Relaxed crystal structures

BaSrPtZn (R3m), relaxed in rev-vdW-DF2:
{"group": "R3m", "cell": {"a": 4.48, "c": 23.641}, "sites": [["Ba", "3a", 0, 0, 0], ["Sr", "3a", 0, 0, 0.1706], ["Pt", "3a", 0, 0, 0.7562], ["Zn", "3a", 0, 0, 0.4229]]}

SrZnOS (R3m), relaxed in rev-vdW-DF2:
{"group": "R3m", "cell": {"a": 3.848, "c": 18.172}, "sites": [["Sr", "3a", 0, 0, 0], ["S", "3a", 0, 0, 0.7966], ["Zn", "3a", 0, 0, 0.5128], ["O", "3a", 0, 0, 0.6176]]}

CdZnS2 (R3m), relaxed in rev-vdW-DF2:
{"group": "R3m", "cell": {"a": 3.975, "c": 19.725}, "sites": [["Zn", "3a", 0, 0, 0], ["S", "3a", 0, 0, 0.1182], ["Cd", "3a", 0, 0, 0.5024], ["S", "3a", 0, 0, 0.6308]]}

ZnMoN2 (R3m), relaxed in rev-vdW-DF2:
{"group": "R3m", "cell": {"a": 2.927, "c": 17.009}, "sites": [["Mo", "3a", 0, 0, 0], ["N", "3a", 0, 0, 0.7445], ["Zn", "3a", 0, 0, 0.4841], ["N", "3a", 0, 0, 0.5953]]}

SrZnOS (R3m), relaxed in rev-vdW-DF2:
{"group": "R3m", "cell": {"a": 3.878, "c": 17.933}, "sites": [["Sr", "3a", 0, 0, 0], ["S", "3a", 0, 0, 0.7972], ["Zn", "3a", 0, 0, 0.1827], ["O", "3a", 0, 0, 0.2885]]}

SrZnOSe (R3m), relaxed in rev-vdW-DF2:
{"group": "R3m", "cell": {"a": 4.003, "c": 18.059}, "sites": [["Sr", "3a", 0, 0, 0], ["Se", "3a", 0, 0, 0.8009], ["Zn", "3a", 0, 0, 0.1897], ["O", "3a", 0, 0, 0.2949]]}

BaZnOSe (R3m), relaxed in rev-vdW-DF2:
{"group": "R3m", "cell": {"a": 4.143, "c": 18.783}, "sites": [["Ba", "3a", 0, 0, 0], ["Se", "3a", 0, 0, 0.8068], ["Zn", "3a", 0, 0, 0.1897], ["O", "3a", 0, 0, 0.2909]]}

BaZnOTe (R3m), relaxed in rev-vdW-DF2:
{"group": "R3m", "cell": {"a": 4.31, "c": 19.244}, "sites": [["Ba", "3a", 0, 0, 0], ["Te", "3a", 0, 0, 0.81], ["Zn", "3a", 0, 0, 0.1991], ["O", "3a", 0, 0, 0.2981]]}

CuZnSeBr (R3m), relaxed in rev-vdW-DF2:
{"group": "R3m", "cell": {"a": 4.02, "c": 19.869}, "sites": [["Zn", "3a", 0, 0, 0], ["Br", "3a", 0, 0, 0.1299], ["Cu", "3a", 0, 0, 0.5128], ["Se", "3a", 0, 0, 0.631]]}

CaZnOSe (R3m), relaxed in rev-vdW-DF2:
{"group": "R3m", "cell": {"a": 3.849, "c": 17.564}, "sites": [["Ca", "3a", 0, 0, 0], ["Se", "3a", 0, 0, 0.7962], ["Zn", "3a", 0, 0, 0.1904], ["O", "3a", 0, 0, 0.2991]]}

SrZnOTe (R3m), relaxed in rev-vdW-DF2:
{"group": "R3m", "cell": {"a": 4.181, "c": 18.511}, "sites": [["Sr", "3a", 0, 0, 0], ["Te", "3a", 0, 0, 0.8061], ["Zn", "3a", 0, 0, 0.2003], ["O", "3a", 0, 0, 0.3032]]}

SrZnOSe (P63mc), relaxed in rev-vdW-DF2:
{"group": "P6_3mc", "cell": {"a": 4.026, "c": 11.804}, "sites": [["Sr", "2b", "1/3", "2/3", 0], ["Zn", "2a", 0, 0, 0.2191], ["O", "2a", 0, 0, 0.058], ["Se", "2b", "1/3", "2/3", 0.3002]]}

SrZnOSe (Cmcm), relaxed in rev-vdW-DF2:
{"group": "Cmcm", "cell": {"a": 3.947, "b": 12.897, "c": 5.955}, "sites": [["Sr", "4c", 0, 0.4033, 0.25], ["Zn", "4c", 0, 0.1013, 0.25], ["O", "4a", 0, 0, 0], ["Se", "4c", 0, 0.7061, 0.25]]}
